Relaxed crystal structures

Sr3Co2O7 (I4/mmm), relaxed in r2SCAN+U:
{"group": "I4/mmm", "cell": {"a": 3.885, "c": 19.649}, "sites": [["Sr", "2b", 0, 0, 0.5], ["Sr", "4e", 0, 0, 0.3201], ["Co", "4e", 0, 0, 0.0969], ["O", "2a", 0, 0, 0], ["O", "8g", 0, 0.5, 0.0947], ["O", "4e", 0, 0, 0.1919]]}

Sr5Co2Fe2O11 (I4/mmm), relaxed in r2SCAN+U:
{"group": "I4/mmm", "cell": {"a": 3.904, "c": 35.121}, "sites": [["Sr", "2b", 0, 0, 0.5], ["Sr", "4e", 0, 0, 0.3909], ["Sr", "4e", 0, 0, 0.2915], ["Fe", "4e", 0, 0, 0.0534], ["Co", "4e", 0, 0, 0.1689], ["O", "2a", 0, 0, 0], ["O", "8g", 0, 0.5, 0.0617], ["O", "8g", 0, 0.5, 0.1575], ["O", "4e", 0, 0, 0.2204]]}

Sr5Co2Fe2O11 (Immm), relaxed in r2SCAN+U:
{"group": "Immm", "cell": {"a": 4.041, "b": 3.708, "c": 35.588}, "sites": [["Sr", "2c", 0.5, 0.5, 0], ["Sr", "4i", 0, 0, 0.3908], ["Sr", "4i", 0, 0, 0.2886], ["Fe", "4i", 0, 0, 0.053], ["Co", "4i", 0, 0, 0.1659], ["O", "2a", 0, 0, 0], ["O", "4j", 0.5, 0, 0.057], ["O", "4j", 0.5, 0, 0.4329], ["O", "4j", 0.5, 0, 0.1591], ["O", "4j", 0.5, 0, 0.3456], ["O", "4i", 0, 0, 0.2195]]}

Sr5Co2Fe2O11 (Cm), relaxed in r2SCAN+U:
{"group": "Cm", "cell": {"a": 5.514, "b": 5.494, "c": 17.824, "beta": 98.66}, "sites": [["Sr", "2a", 0, 0, 0], ["Sr", "2a", 0.0998, 0, 0.205], ["Sr", "2a", 0.2047, 0, 0.421], ["Sr", "2a", 0.311, 0, 0.6389], ["Sr", "2a", 0.4161, 0, 0.8391], ["Co", "2a", 0.6528, 0, 0.314], ["Co", "2a", 0.8699, 0, 0.7572], ["Fe", "2a", 0.5431, 0, 0.0882], ["Fe", "2a", 0.7564, 0, 0.5269], ["O", "2a", 0.4911, 0, 0.981], ["O", "2a", 0.7049, 0, 0.421], ["O", "2a", 0.9372, 0, 0.8607], ["O", "4b", 0.015, 0.2499, 0.5443], ["O", "4b", 0.1103, 0.2527, 0.7353], ["O", "4b", 0.3031, 0.25, 0.1089], ["O", "4b", 0.3961, 0.25, 0.2999]]}

Sr5Co2Fe2O11 (Aea2), relaxed in r2SCAN+U:
{"group": "Aea2", "cell": {"a": 5.505, "b": 5.506, "c": 35.453}, "sites": [["Sr", "4a", 0, 0, 0], ["Sr", "4a", 0, 0, 0.1022], ["Sr", "4a", 0, 0, 0.2096], ["Sr", "4a", 0, 0, 0.3194], ["Sr", "4a", 0, 0, 0.4221], ["Co", "4a", 0, 0, 0.7645], ["Co", "4a", 0, 0, 0.8767], ["Fe", "4a", 0, 0, 0.5445], ["Fe", "4a", 0, 0, 0.6581], ["O", "4a", 0, 0, 0.4912], ["O", "4a", 0, 0, 0.7108], ["O", "4a", 0, 0, 0.9309], ["O", "8b", 0.231, 0.231, 0.7728], ["O", "8b", 0.2316, 0.2684, 0.3669], ["O", "8b", 0.25, 0.25, 0.0547], ["O", "8b", 0.2497, 0.2497, 0.6495]]}

Sr5Co2Fe2O11 (C2/m), relaxed in r2SCAN+U:
{"group": "C2/m", "cell": {"a": 35.607, "b": 4.011, "c": 3.767, "beta": 96.64}, "sites": [["Sr", "2d", 0, 0.5, 0.5], ["Sr", "4i", 0.6092, 0, 0.6192], ["Sr", "4i", 0.7103, 0, 0.7176], ["Fe", "4i", 0.0532, 0, 0.0581], ["Co", "4i", 0.1672, 0, 0.1837], ["O", "2a", 0, 0, 0], ["O", "4i", 0.5583, 0, 0.0634], ["O", "4i", 0.0655, 0, 0.5716], ["O", "4i", 0.659, 0, 0.1722], ["O", "4i", 0.1551, 0, 0.6609], ["O", "4i", 0.2198, 0, 0.2084]]}

Sr3Co2O7 (P-1), relaxed in r2SCAN+U:
{"group": "P-1", "cell": {"a": 5.576, "b": 6.084, "c": 6.903, "alpha": 71.35, "beta": 70.76, "gamma": 86.12}, "sites": [["Sr", "1a", 0, 0, 0], ["Sr", "2i", 0.276, 0.2406, 0.352], ["Co", "2i", 0.4681, 0.755, 0.2833], ["O", "1h", 0.5, 0.5, 0.5], ["O", "2i", 0.1415, 0.8227, 0.3328], ["O", "2i", 0.3542, 0.2972, 0.9591], ["O", "2i", 0.3704, 0.0145, 0.6984]]}

Sr3Bi2Co2O9 (C2), relaxed in r2SCAN+U:
{"group": "C2", "cell": {"a": 34.466, "b": 3.849, "c": 7.243, "beta": 96.02}, "sites": [["Sr", "2a", 0, 0, 0], ["Sr", "2b", 0, 0.0002, 0.5], ["Sr", "4c", 0.1143, 0.0023, 0.0562], ["Sr", "4c", 0.1143, 0.0024, 0.5577], ["Bi", "4c", 0.1979, 0.5615, 0.3487], ["Bi", "4c", 0.1985, 0.5655, 0.8489], ["Co", "4c", 0.0562, 0.5052, 0.778], ["Co", "4c", 0.0577, 0.4977, 0.2786], ["O", "4c", 0.0004, 0.5053, 0.7503], ["O", "4c", 0.0624, 0.0033, 0.281], ["O", "4c", 0.0617, 0.0039, 0.7808], ["O", "4c", 0.0685, 0.5026, 0.0278], ["O", "4c", 0.0684, 0.5026, 0.5404], ["O", "4c", 0.1404, 0.4908, 0.8198], ["O", "4c", 0.1396, 0.4916, 0.3198], ["O", "4c", 0.1949, 0.8979, 0.098], ["O", "4c", 0.195, 0.8981, 0.5964]]}
